Relaxed structures from a DFT study of one Pd atom on free-standing monolayer 1H-TaS2 with O in place of one S of the upper face

They can include metastable forms and reference structures, such as a clean host or a free molecule. Learned potentials proposed many of the starting structures, and made any amorphous part.

A slab (OPdS31Ta16), relaxed in rev-vdW-DF2:
49
Lattice="13.3021 0 0 -6.6511 11.52 0 0 0 17" pbc="T T F"
S 6.648 11.51 6.228
S 3.335 0.032 6.364
S 6.645 0.025 6.388
S 9.965 0.036 6.373
S 1.668 2.869 6.432
S 4.993 2.876 6.429
S 8.304 2.878 6.437
S 11.632 2.874 6.436
S -0.004 5.784 6.406
S 3.331 5.764 6.425
S 6.649 5.759 6.402
S 9.968 5.766 6.425
S -1.666 8.64 6.42
S 1.66 8.637 6.42
S 8.309 8.625 6.446
S 4.993 8.627 6.45
Ta 1.636 0.868 7.93
Ta 11.675 0.87 7.935
Ta 6.656 9.69 7.942
Ta 8.292 0.939 7.986
Ta 4.993 0.95 7.983
Ta 3.362 3.845 7.995
Ta 9.937 3.848 7.995
Ta 0.007 3.861 7.969
Ta 6.637 3.859 8.01
Ta -1.678 6.709 7.979
Ta 1.68 6.704 7.98
Ta 5.029 6.674 8.005
Ta 8.268 6.68 8.003
Ta -3.328 9.672 7.952
Ta 0.003 9.667 7.968
Ta 3.317 9.668 7.954
O -0.001 0.121 8.92
S 10.014 0.031 9.548
S -1.637 2.836 9.503
S 1.634 2.829 9.504
S -0.004 5.774 9.547
S -4.944 8.642 9.514
S 4.947 8.65 9.506
S -1.664 8.655 9.512
S 1.657 8.652 9.514
S 3.284 0.026 9.551
S 6.642 0.007 9.573
S 4.98 2.859 9.564
S 8.314 2.863 9.557
S -3.316 5.761 9.563
S 3.311 5.759 9.565
S 6.65 5.759 9.61
Pd 6.653 9.578 10.772

A slab (OPdS31Ta16), relaxed in rev-vdW-DF2:
49
Lattice="13.3021 0 0 -6.6511 11.52 0 0 0 17" pbc="T T F"
S 0.001 0.039 6.45
S 6.642 5.765 6.544
S 4.972 8.635 6.531
S 4.984 2.857 6.604
S 8.298 2.859 6.595
S -3.32 5.776 6.585
S 3.32 5.772 6.573
S -4.977 8.647 6.552
S -1.651 8.632 6.609
S 1.648 8.636 6.628
S 0.001 11.515 6.624
S 3.308 0.023 6.666
S 9.986 0.019 6.664
S 1.667 2.869 6.684
S 11.634 2.87 6.705
S -0.006 5.722 6.687
Ta 5.005 6.73 8.136
Ta 8.267 6.711 8.134
Ta 6.634 9.598 8.056
Ta 1.558 0.916 8.22
Ta 11.742 0.902 8.218
Ta 5.004 0.969 8.198
Ta 8.307 0.976 8.197
Ta 3.398 3.908 8.164
Ta 6.652 3.911 8.155
Ta 9.869 3.901 8.166
Ta -1.694 6.714 8.191
Ta 1.709 6.69 8.192
Ta -3.342 9.569 8.161
Ta -0.007 9.598 8.183
Ta 3.377 9.563 8.161
Ta 0.022 3.794 8.284
O 6.664 11.367 9.144
S 5.016 2.891 9.735
S 8.267 2.891 9.745
S 6.644 5.788 9.736
S 9.936 5.8 9.74
S -1.67 8.646 9.745
S 1.668 8.649 9.727
S 5.034 8.666 9.708
S 8.268 8.68 9.685
S -3.353 11.501 9.738
S 3.343 11.502 9.738
S 1.827 2.897 9.779
S 11.48 2.908 9.752
S -0.007 5.778 9.771
S 3.367 5.795 9.755
S 0.003 11.508 9.763
Pd -0.016 1.721 10.55

A slab (OPdS31Ta16), relaxed in rev-vdW-DF2:
49
Lattice="13.3021 0 0 -6.6511 11.52 0 0 0 17" pbc="T T F"
S 13.273 0.015 6.197
S 6.615 0.03 6.388
S 9.941 0.051 6.408
S 1.645 2.895 6.413
S 8.285 2.896 6.429
S 11.574 2.891 6.392
S -0.035 5.783 6.42
S 3.299 5.77 6.43
S 9.928 5.771 6.389
S 8.257 8.648 6.443
S -1.69 8.658 6.437
S 1.621 8.662 6.409
S 4.968 8.654 6.414
S 3.291 0.046 6.454
S 4.947 2.901 6.455
S 6.61 5.782 6.466
Ta 1.502 0.935 7.94
Ta 11.702 0.944 7.923
Ta -0.067 3.823 7.949
Ta 6.606 9.75 7.936
Ta 5.01 0.956 8.005
Ta 8.261 0.973 7.99
Ta 6.643 3.83 8.015
Ta 3.276 3.857 8.004
Ta 9.943 3.869 7.987
Ta -1.748 6.712 7.975
Ta 8.332 6.719 8.003
Ta 1.636 6.752 7.975
Ta 4.936 6.764 8.004
Ta -3.36 9.612 7.968
Ta 3.291 9.65 7.953
Ta -0.027 9.674 7.979
O 13.249 0.021 8.963
S 10.004 0.04 9.511
S 3.226 0.106 9.515
S 11.613 2.843 9.521
S 1.587 2.858 9.523
S -0.032 5.754 9.511
S 6.61 5.784 9.55
S -1.623 8.618 9.54
S 1.647 8.672 9.528
S 4.973 8.724 9.523
S 8.167 8.67 9.524
S 6.632 0.013 9.596
S 4.944 2.901 9.562
S 8.308 2.885 9.567
S 3.28 5.78 9.564
S 9.953 5.764 9.59
Pd -3.375 9.629 10.803

A slab (OPdS31Ta16), relaxed in rev-vdW-DF2:
49
Lattice="13.3021 0 0 -6.6511 11.52 0 0 0 17" pbc="T T F"
Pd 1.73 0.998 6.237
S 6.55 11.461 7.316
S 11.589 2.875 7.522
S 9.948 5.748 7.549
S 8.284 8.604 7.518
S 6.662 0.017 7.573
S 9.964 0.031 7.593
S 5.011 2.899 7.56
S 8.315 2.895 7.605
S 1.693 2.965 7.567
S -0.005 5.777 7.567
S 3.346 5.762 7.576
S 6.66 5.757 7.61
S -1.656 8.633 7.562
S 1.658 8.646 7.553
S 5.009 8.618 7.586
S -3.238 11.504 7.569
Ta 1.572 0.906 9.071
Ta 5.005 1.019 9.143
Ta 11.749 0.969 9.081
Ta -0.06 3.798 9.086
Ta 3.377 3.827 9.149
Ta -1.725 6.692 9.117
Ta 1.688 6.717 9.116
Ta -3.399 9.563 9.09
Ta -0.001 9.618 9.117
Ta 3.34 9.601 9.116
Ta 6.714 9.685 9.08
Ta 8.287 0.993 9.163
Ta 6.638 3.832 9.184
Ta 9.991 3.867 9.153
Ta 4.998 6.699 9.166
Ta 8.339 6.725 9.153
O 6.63 11.508 10.054
S 3.266 0.002 10.625
S 1.632 2.826 10.628
S 0.002 5.748 10.648
S 10.044 0.011 10.659
S 11.649 2.824 10.698
S 8.337 2.887 10.73
S -3.325 5.765 10.736
S 3.305 5.759 10.714
S 6.666 5.779 10.728
S 1.657 8.644 10.677
S -1.676 8.652 10.655
S 5.032 8.701 10.667
S 8.27 8.683 10.705
S -0.015 11.504 10.712
S 4.975 2.875 10.763

A slab (OPdS31Ta16), relaxed in rev-vdW-DF2:
49
Lattice="13.3021 0 0 -6.6511 11.52 0 0 0 17" pbc="T T F"
Pd 4.979 10.591 6.503
S 0.314 0.138 6.801
S 11.598 2.924 7.122
S 5.018 8.385 7.127
S 1.608 8.615 7.138
S 8.342 8.582 7.114
S 9.739 0.137 7.162
S 1.732 2.908 7.249
S 9.954 5.747 7.196
S 0.005 5.762 7.211
S -1.66 8.647 7.204
S 3.385 0.048 7.264
S 6.59 0.032 7.266
S 4.983 2.886 7.284
S 8.261 2.932 7.29
S 3.333 5.695 7.25
S 6.661 5.704 7.295
Ta 11.744 1.014 8.614
Ta 3.317 9.564 8.621
Ta 6.752 9.659 8.592
Ta 1.594 0.933 8.747
Ta -0.021 3.792 8.73
Ta -3.377 9.591 8.735
Ta 8.217 1.03 8.85
Ta 9.994 3.859 8.79
Ta 4.98 6.634 8.845
Ta -1.703 6.704 8.753
Ta 1.696 6.72 8.755
Ta 8.335 6.728 8.789
Ta 0.011 9.605 8.761
Ta 4.992 1.019 8.879
Ta 3.355 3.831 8.877
Ta 6.587 3.808 8.901
O 6.57 11.466 9.542
S 5.036 8.736 10.19
S 3.423 11.506 10.178
S 1.604 2.821 10.341
S 11.643 2.796 10.292
S -0.002 5.75 10.287
S -1.677 8.646 10.301
S 1.686 8.66 10.28
S 8.241 8.692 10.29
S -3.413 11.5 10.333
S 8.355 2.909 10.415
S -3.316 5.767 10.364
S 3.287 5.783 10.41
S 6.684 5.796 10.407
S -0.01 11.471 10.404
S 4.957 2.875 10.497

A slab (OPdS31Ta16), relaxed in rev-vdW-DF2:
49
Lattice="13.3021 0 0 -6.6511 11.52 0 0 0 17" pbc="T T F"
Pd -4.999 10.578 6.503
S 12.988 0.163 6.801
S 3.548 0.141 7.147
S 1.699 2.93 7.125
S 8.293 8.382 7.134
S -1.614 8.613 7.137
S 4.957 8.582 7.122
S 3.341 5.749 7.202
S -0.009 5.761 7.214
S 1.655 8.649 7.211
S 6.701 0.036 7.268
S 9.915 0.048 7.274
S 5.032 2.926 7.294
S 8.311 2.882 7.304
S 11.565 2.908 7.267
S 6.633 5.701 7.297
S 9.968 5.699 7.262
Ta 1.564 1.016 8.608
Ta -3.307 9.579 8.622
Ta 6.555 9.651 8.596
Ta 0.026 3.8 8.739
Ta 3.368 9.588 8.742
Ta 11.719 0.923 8.758
Ta 3.307 3.861 8.796
Ta 8.309 6.627 8.848
Ta -1.684 6.728 8.762
Ta 1.7 6.703 8.76
Ta 4.958 6.728 8.796
Ta -0.017 9.608 8.764
Ta 5.069 1.019 8.851
Ta 8.303 1.002 8.891
Ta 6.693 3.814 8.91
Ta 9.939 3.832 8.887
O -6.567 11.465 9.546
S -5.035 8.739 10.186
S -3.434 11.508 10.184
S -1.61 2.821 10.344
S 1.652 2.793 10.297
S -0.004 5.749 10.299
S 1.668 8.649 10.305
S -1.695 8.659 10.286
S 5.059 8.696 10.295
S 3.407 11.503 10.341
S 4.938 2.9 10.421
S -3.292 5.791 10.411
S 3.307 5.77 10.373
S 6.612 5.797 10.416
S -0.01 11.474 10.411
S 8.333 2.872 10.497

A slab (OPdS31Ta16), relaxed in rev-vdW-DF2:
49
Lattice="13.3021 0 0 -6.6511 11.52 0 0 0 17" pbc="T T F"
S -1.664 2.9 6.547
S 8.315 2.882 6.543
S -6.621 11.502 6.455
S 4.971 2.899 6.605
S -3.315 5.761 6.578
S -0.004 5.779 6.628
S 3.319 5.761 6.628
S 6.626 5.769 6.609
S 1.642 8.634 6.621
S 0.004 11.508 6.582
S 3.313 11.508 6.556
S 3.316 0.011 6.701
S 1.673 2.861 6.668
S 5.011 8.643 6.667
S 8.298 8.642 6.694
S -1.698 8.66 6.683
Ta 8.319 1.004 8.139
Ta 11.64 0.971 8.063
Ta 9.949 3.818 8.14
Ta 1.565 0.9 8.22
Ta 5.096 1.007 8.171
Ta -0.046 3.823 8.165
Ta 3.339 3.841 8.203
Ta 6.71 3.804 8.161
Ta 8.334 6.611 8.17
Ta -1.703 6.699 8.195
Ta 1.671 6.72 8.188
Ta 4.989 6.708 8.203
Ta 0 9.635 8.195
Ta 3.311 9.634 8.166
Ta 6.661 9.712 8.221
Ta -3.357 9.61 8.281
O 13.158 0.074 9.147
S 10.02 0.023 9.691
S 11.636 2.832 9.701
S 1.631 2.872 9.745
S 5.015 2.909 9.746
S 8.336 2.869 9.746
S 6.64 5.726 9.741
S -0.002 5.755 9.735
S 1.664 8.644 9.743
S 4.981 8.673 9.745
S 6.701 0.015 9.753
S 3.422 0.126 9.76
S 9.986 5.709 9.757
S 3.312 5.765 9.77
S 8.248 8.495 9.769
S -1.65 8.633 9.778
Pd -5.168 10.672 10.545

A slab (OPdS31Ta16), relaxed in rev-vdW-DF2:
49
Lattice="13.3021 0 0 -6.6511 11.52 0 0 0 17" pbc="T T F"
S -4.812 8.563 6.737
S 4.847 8.563 6.733
S 6.642 5.682 6.785
S 10.013 0.017 6.911
S 4.955 2.82 6.918
S 8.312 2.822 6.879
S -3.271 5.74 6.853
S 0.007 5.747 6.915
S 3.285 5.72 6.891
S -1.631 8.646 6.894
S 1.632 8.628 6.885
S -0.006 11.504 6.896
S 3.241 0.018 7.012
S -1.641 2.875 6.972
S 6.638 11.466 7.024
S 1.637 2.803 7.052
Ta 6.685 9.269 8.063
Ta 6.658 3.841 8.426
Ta 9.895 3.881 8.448
Ta 8.275 6.62 8.365
Ta 5.048 6.658 8.382
Ta 3.287 9.595 8.418
Ta 5.022 0.915 8.495
Ta 8.285 0.938 8.468
Ta 0.004 3.922 8.537
Ta 3.386 3.869 8.504
Ta -1.66 6.737 8.467
Ta 1.666 6.731 8.475
Ta -3.244 9.566 8.477
Ta 0.008 9.601 8.484
Ta 11.594 1.01 8.562
Ta 1.648 0.954 8.725
O -0.102 0.767 9.714
S 5.027 8.676 9.885
S 5.018 2.86 10.035
S 8.295 2.857 10.018
S 6.655 5.739 9.988
S 3.363 5.809 10.016
S 9.954 5.777 9.998
S -4.896 8.518 9.98
S 1.691 8.653 10.034
S 1.703 2.98 10.119
S 11.56 3.002 10.053
S 0.001 5.815 10.075
S -1.631 8.632 10.063
S -3.27 11.499 10.131
S 0.024 11.505 10.067
S 3.338 11.504 10.053
Pd 7.077 10.401 10.267

A slab (OPdS31Ta16), relaxed in rev-vdW-DF2:
49
Lattice="13.3021 0 0 -6.6511 11.52 0 0 0 17" pbc="T T F"
S 13.294 0.006 6.224
S 3.316 0.013 6.433
S 6.658 0.006 6.423
S 9.965 0.015 6.447
S 1.694 2.872 6.366
S 4.984 2.888 6.434
S 8.308 2.884 6.403
S 11.621 2.882 6.446
S -0.006 5.762 6.417
S 3.339 5.752 6.384
S 6.642 5.76 6.435
S 9.975 5.75 6.424
S -1.65 8.634 6.399
S 1.658 8.645 6.416
S 5.01 8.618 6.365
S 8.298 8.642 6.43
Ta 11.723 0.912 7.94
Ta 1.567 0.977 7.932
Ta 0.061 3.808 7.949
Ta 3.383 9.561 7.949
Ta 6.589 9.673 7.929
Ta 5.013 0.983 7.993
Ta 8.298 1.015 8.004
Ta 6.669 3.829 8.008
Ta 9.922 3.826 8.004
Ta 3.314 3.867 7.981
Ta -1.684 6.721 7.977
Ta 1.709 6.695 7.965
Ta 4.959 6.718 7.981
Ta 8.307 6.69 7.992
Ta -3.304 9.585 7.967
Ta -0.009 9.617 7.977
O -6.554 11.463 8.923
S 3.264 0.003 9.502
S 1.666 2.833 9.547
S -1.641 2.911 9.506
S 0.007 5.756 9.509
S -1.657 8.637 9.548
S 1.67 8.637 9.511
S 5.031 8.663 9.547
S 8.28 8.694 9.503
S 3.31 11.486 9.505
S 4.964 2.888 9.554
S 8.307 2.884 9.607
S -3.322 5.771 9.561
S 3.323 5.761 9.569
S 6.633 5.778 9.553
S -0.008 11.512 9.562
Pd 11.616 0.973 10.776

A slab (OPdS31Ta16), relaxed in rev-vdW-DF2:
49
Lattice="13.3021 0 0 -6.6511 11.52 0 0 0 17" pbc="T T F"
S -6.547 11.456 6.564
S 4.971 8.542 6.741
S 3.211 11.461 6.738
S -4.923 8.594 6.835
S 3.311 0.028 6.929
S 6.638 0.02 6.902
S 8.328 2.883 6.949
S 3.307 5.708 6.89
S 6.626 5.71 6.859
S -1.64 8.617 6.91
S 1.616 8.598 6.886
S 1.596 2.863 7.047
S 4.958 2.858 6.975
S -0.03 5.675 7.033
S -3.302 5.766 6.965
S 11.586 2.886 7.223
Ta 11.729 0.65 8.083
Ta 6.621 9.504 8.272
Ta 3.399 9.559 8.343
Ta 4.975 6.715 8.421
Ta 8.243 6.681 8.442
Ta -3.305 9.6 8.447
Ta 1.595 0.903 8.484
Ta 4.996 0.928 8.506
Ta 8.332 0.946 8.454
Ta 3.309 3.885 8.528
Ta 6.664 3.901 8.504
Ta 1.709 6.71 8.485
Ta -1.667 6.762 8.529
Ta 0.006 9.626 8.465
Ta 9.84 3.932 8.606
Ta 0.013 3.881 8.757
O 6.706 11.308 9.289
S 10.111 0.018 9.891
S 5.028 8.67 9.945
S 8.26 8.691 9.938
S 4.986 2.863 10.048
S 1.718 8.691 9.974
S -3.384 11.5 10.04
S 6.691 0.009 10.05
S 8.278 2.821 10.091
S 3.362 5.796 10.069
S 6.608 5.787 10.051
S -3.406 5.906 10.091
S 0.057 5.908 10.134
S -1.658 8.692 10.055
S 1.75 2.809 10.164
Pd -0.75 1.516 10.336
S -1.777 3.495 10.436

A slab (OPdS31Ta16), relaxed in rev-vdW-DF2:
49
Lattice="13.3021 0 0 -6.6511 11.52 0 0 0 17" pbc="T T F"
S -3.188 11.432 6.733
S 5.071 2.901 6.794
S 1.647 3.079 6.752
S 8.388 2.875 6.933
S -3.304 5.764 6.907
S -0.016 5.777 6.917
S 3.318 5.817 6.873
S 6.708 5.785 6.889
S -1.629 8.614 6.891
S 1.674 8.652 6.927
S 8.288 8.667 6.918
S 0.058 11.504 6.891
S 0.056 0.016 7.033
S 11.664 2.799 7.032
S 4.984 8.66 6.979
S 10.063 0.015 7.068
Ta 1.94 1.154 8.062
Ta 5.021 1.02 8.391
Ta 3.457 3.842 8.374
Ta 6.65 3.848 8.437
Ta -3.287 9.571 8.424
Ta 8.253 0.981 8.513
Ta -0.012 3.914 8.5
Ta 9.989 3.9 8.509
Ta 5.006 6.629 8.459
Ta -1.661 6.726 8.497
Ta 1.655 6.719 8.484
Ta 8.351 6.71 8.477
Ta -0.01 9.597 8.484
Ta 3.259 9.558 8.549
Ta 6.635 9.528 8.565
Ta 11.661 0.944 8.747
O 6.047 11.048 9.723
S 3.275 0.016 9.892
S 6.591 0.008 10.033
S 5.015 2.882 9.998
S 8.32 2.907 10.043
S 1.736 3.024 9.991
S 3.327 5.731 10.006
S 6.687 5.752 10.028
S -1.684 8.659 10.047
S -1.679 2.94 10.144
S -3.325 5.792 10.081
S -0.006 5.791 10.074
S 4.93 8.516 10.065
S 1.616 8.618 10.088
S -4.975 8.665 10.06
S 3.216 11.507 10.131
Pd 0.767 0.933 10.267

A slab (OS31Ta16), relaxed in rev-vdW-DF2:
48
Lattice="13.3021 0 0 -6.6511 11.52 0 0 0 17" pbc="T T F"
S 13.294 0 6.813
S 3.332 0.021 7.024
S 6.643 0.011 7.023
S 9.98 0.021 7.045
S 1.689 2.872 7.027
S 4.986 2.88 7.043
S 11.61 2.875 7.01
S 0.004 5.766 7.028
S 3.337 5.754 7.019
S 9.955 5.755 7.008
S -1.66 8.646 7.022
S 1.657 8.642 7.012
S 5.012 8.637 7.03
S 8.293 8.622 6.989
S 8.31 2.882 7.065
S 6.651 5.764 7.055
Ta 1.576 0.905 8.541
Ta 6.693 9.697 8.539
Ta 11.757 0.935 8.551
Ta 4.993 0.965 8.605
Ta 8.293 0.95 8.612
Ta -0.008 3.811 8.56
Ta 3.335 3.86 8.61
Ta 6.621 3.85 8.628
Ta 9.989 3.867 8.603
Ta -1.697 6.705 8.575
Ta 1.701 6.72 8.582
Ta 4.97 6.718 8.612
Ta 8.331 6.735 8.599
Ta -3.373 9.591 8.557
Ta 0.012 9.614 8.581
Ta 3.332 9.582 8.575
O 6.623 11.502 9.549
S 3.267 0.002 10.121
S 10.038 0.009 10.121
S 1.64 2.823 10.123
S 11.647 2.834 10.137
S -0.001 5.754 10.117
S -1.675 8.649 10.119
S 1.66 8.644 10.146
S 5.033 8.7 10.128
S 8.276 8.681 10.147
S 4.97 2.869 10.188
S 8.327 2.878 10.165
S -3.328 5.77 10.178
S 3.315 5.765 10.185
S 6.658 5.785 10.172
S -0.014 11.508 10.178
